Relaxed structures: Pbcn CaNb2O6(100) on I-4 ZnGa2Se4(100)

2 cells of CaNb2O6(100) on 1 of ZnGa2Se4(100), with [010] along [010]; the film is strained by +4.5% and −3.5% in the plane and −0.7% along its normal. The learned potential PET-MAD placed the film on the substrate, for up to three pairs of terminations. DFT then relaxed up to 6 Å on each side of the interface, with the rest of the substrate held and the rest of the film rigid, and the same atoms of each slab alone.

The interface (12 Ca, 14 Ga, 24 Nb, 72 O, 28 Se and 7 Zn atoms), relaxed in r2SCAN+rVV10:
157
Lattice="5.5327 0 0 0 10.8763 0 0 0 57.6" pbc="T T F"
Se 1.448 1.269 6.995
Se 4.108 4.161 7.097
Ga 2.735 2.649 8.344
Zn 0.331 0.429 8.833
Ga 5.198 5.013 8.924
Se 4.11 6.917 9.863
Se 1.465 9.426 9.909
Se 4.124 1.496 10.064
Se 1.405 3.945 10.054
Zn 2.758 5.484 11.376
Ga 0.014 8.172 11.377
Ga 2.786 10.86 11.36
Se 1.337 1.426 12.675
Se 4.229 4.01 12.702
Se 1.437 6.887 12.848
Se 4.061 9.427 12.813
Zn 0 0 14.143
Ga 2.766 2.719 14.143
Ga 0 5.438 14.143
Se 4.096 6.887 15.438
Se 1.472 9.427 15.472
Se 4.204 1.449 15.614
Se 1.295 3.989 15.58
Ga 2.766 0 16.909
Zn 2.766 5.438 16.909
Ga 0 8.157 16.909
Se 1.329 1.449 18.204
Se 4.238 3.989 18.238
Se 4.061 9.427 18.346
Se 1.437 6.887 18.381
Zn 0 0 19.675
Ga 2.766 2.719 19.675
Ga 0 5.438 19.675
Se 4.112 6.917 20.964
Se 1.463 9.422 21.017
Se 4.201 1.433 21.147
Se 1.304 4.013 21.119
Zn 2.783 5.503 22.426
Ga 5.528 8.168 22.468
Ga 2.749 10.866 22.455
Se 1.439 1.495 23.776
Se 4.115 3.985 23.795
Se 4.06 9.426 23.918
Se 1.435 6.91 23.977
Ga 0.36 4.993 24.917
Zn 5.194 0.429 24.967
Ga 2.82 2.662 25.504
Se 4.255 1.422 26.839
Se 1.317 4.031 26.776
Ca 2.704 0.1 29.105
Ca 2.751 5.577 29.116
O 4.518 4.635 29.882
O 4.476 10.082 29.919
O 3.469 1.948 29.997
O 3.481 7.414 30.012
O 0.907 1.161 30.083
O 1.65 4.003 30.139
O 0.925 6.598 30.082
O 1.613 9.428 30.147
Nb 2.18 2.434 31.124
Nb 0.187 5.116 31.097
Nb 2.177 7.88 31.133
Nb 0.171 10.555 31.104
O 0.385 3.334 32.22
O 0.378 8.775 32.231
O 2.017 0.629 32.26
O 2.02 6.065 32.26
O 4.779 0.629 32.508
O 3.159 3.345 32.533
O 4.782 6.059 32.497
O 3.154 8.786 32.542
Nb 2.966 5.129 33.645
Nb 2.963 10.57 33.645
Nb 4.976 2.412 33.655
Nb 4.973 7.85 33.658
O 4.357 3.958 34.649
O 4.357 9.396 34.649
O 3.607 1.232 34.655
O 3.607 6.67 34.655
O 0.717 1.889 34.786
O 1.702 4.594 34.774
O 0.717 7.327 34.786
O 1.702 10.032 34.774
Ca 5.484 0.021 36.098
Ca 2.462 2.747 36.103
Ca 5.484 5.46 36.098
Ca 2.462 8.185 36.103
O 1.696 0.885 37.42
O 0.711 3.616 37.427
O 1.696 6.323 37.42
O 0.711 9.055 37.427
O 4.344 1.532 37.553
O 3.586 4.244 37.556
O 4.344 6.97 37.553
O 3.586 9.682 37.556
Nb 2.948 0.332 38.558
Nb 4.988 3.05 38.554
Nb 2.948 5.77 38.558
Nb 4.988 8.488 38.554
O 3.164 2.127 39.69
O 4.746 4.85 39.694
O 3.164 7.566 39.69
O 4.746 10.288 39.694
O 1.983 4.851 39.948
O 1.983 10.289 39.948
O 0.399 2.123 39.951
O 0.399 7.561 39.951
Nb 0.18 0.333 41.082
Nb 2.222 3.051 41.09
Nb 0.18 5.771 41.082
Nb 2.222 8.489 41.09
O 1.575 1.536 42.092
O 0.823 4.247 42.087
O 1.575 6.974 42.092
O 0.823 9.685 42.087
O 4.463 0.879 42.226
O 3.481 3.615 42.216
O 4.463 6.317 42.226
O 3.481 9.053 42.216
Ca 2.718 0.02 43.544
Ca 5.229 2.746 43.539
Ca 2.718 5.458 43.544
Ca 5.229 8.184 43.539
O 3.487 1.887 44.861
O 4.464 4.594 44.869
O 3.487 7.325 44.861
O 4.464 10.032 44.869
O 0.84 1.231 44.99
O 1.589 3.958 44.995
O 0.84 6.669 44.99
O 1.589 9.396 44.995
Nb 2.228 2.422 45.997
Nb 0.208 5.139 45.989
Nb 2.228 7.86 45.997
Nb 0.208 10.577 45.989
O 2.027 0.625 47.111
O 0.417 3.345 47.139
O 2.027 6.063 47.111
O 0.417 8.783 47.139
O 4.81 0.618 47.42
O 3.175 3.344 47.386
O 4.81 6.056 47.42
O 3.175 8.782 47.386
Nb 5.011 2.414 48.544
Nb 3.003 5.165 48.517
Nb 5.011 7.852 48.544
Nb 3.003 10.603 48.517
O 3.558 1.28 49.493
O 3.558 6.719 49.493
O 4.275 3.877 49.565
O 4.275 9.315 49.565
O 0.706 1.936 49.729
O 1.724 4.675 49.651
O 0.706 7.375 49.729
O 1.724 10.113 49.651
Ca 2.47 2.834 50.549
Ca 2.47 8.272 50.549

The strained slab of Pbcn CaNb2O6(100) alone (12 Ca, 24 Nb and 72 O atoms), relaxed in r2SCAN+rVV10:
108
Lattice="5.5327 0 0 0 10.8763 0 0 0 34.56" pbc="T T F"
Ca 2.737 0.108 6.572
Ca 2.738 5.546 6.572
O 4.501 4.635 7.371
O 4.501 10.073 7.371
O 0.931 1.147 7.543
O 3.482 1.949 7.453
O 0.931 6.585 7.543
O 3.482 7.387 7.453
O 1.646 3.989 7.605
O 1.646 9.427 7.605
Nb 2.193 2.428 8.586
Nb 0.193 5.105 8.563
Nb 2.193 7.866 8.586
Nb 0.193 10.543 8.563
O 2.035 0.617 9.72
O 0.396 3.322 9.684
O 2.035 6.055 9.72
O 0.396 8.76 9.684
O 4.796 0.615 9.964
O 3.172 3.334 9.995
O 4.796 6.053 9.964
O 3.172 8.772 9.995
Nb 4.989 2.399 11.116
Nb 2.979 5.119 11.105
Nb 4.989 7.838 11.116
Nb 2.979 10.557 11.105
O 3.621 1.22 12.114
O 4.372 3.945 12.109
O 3.621 6.658 12.114
O 4.372 9.383 12.109
O 0.732 1.877 12.246
O 1.716 4.581 12.234
O 0.732 7.315 12.246
O 1.716 10.02 12.234
Ca 5.498 0.009 13.558
Ca 2.477 2.735 13.563
Ca 5.498 5.447 13.558
Ca 2.477 8.173 13.563
O 1.71 0.872 14.88
O 0.726 3.604 14.886
O 1.71 6.311 14.88
O 0.726 9.042 14.886
O 4.359 1.52 15.012
O 3.601 4.231 15.015
O 4.359 6.958 15.012
O 3.601 9.669 15.015
Nb 2.962 0.319 16.018
Nb 5.002 3.037 16.014
Nb 2.962 5.757 16.018
Nb 5.002 8.475 16.014
O 3.179 2.115 17.149
O 3.179 7.553 17.149
O 4.761 4.838 17.154
O 4.761 10.276 17.154
O 0.414 2.111 17.411
O 1.998 4.839 17.408
O 0.414 7.549 17.411
O 1.998 10.277 17.408
Nb 0.195 0.321 18.542
Nb 2.236 3.038 18.55
Nb 0.195 5.759 18.542
Nb 2.236 8.476 18.55
O 0.838 4.235 19.547
O 0.838 9.673 19.547
O 1.59 1.523 19.551
O 1.59 6.962 19.551
O 4.477 0.866 19.686
O 3.496 3.602 19.676
O 4.477 6.304 19.686
O 3.496 9.041 19.676
Ca 2.733 0.008 21.003
Ca 5.244 2.734 20.998
Ca 2.733 5.446 21.003
Ca 5.244 8.172 20.998
O 3.501 1.874 22.321
O 4.478 4.581 22.329
O 3.501 7.312 22.321
O 4.478 10.019 22.329
O 0.855 1.218 22.45
O 1.604 3.945 22.455
O 0.855 6.656 22.45
O 1.604 9.383 22.455
Nb 0.222 5.127 23.448
Nb 0.222 10.565 23.448
Nb 2.243 2.41 23.457
Nb 2.243 7.848 23.457
O 2.041 0.613 24.571
O 0.432 3.332 24.599
O 2.041 6.051 24.571
O 0.432 8.77 24.599
O 3.189 3.331 24.845
O 3.189 8.769 24.845
O 4.825 0.605 24.88
O 4.825 6.043 24.88
Nb 5.026 2.401 26.004
Nb 3.018 5.152 25.977
Nb 5.026 7.84 26.004
Nb 3.018 10.59 25.977
O 3.572 1.268 26.953
O 4.29 3.865 27.025
O 3.572 6.706 26.953
O 4.29 9.303 27.025
O 1.739 4.662 27.11
O 1.739 10.1 27.11
O 0.721 1.924 27.188
O 0.721 7.362 27.188
Ca 2.484 2.821 28.009
Ca 2.484 8.259 28.009
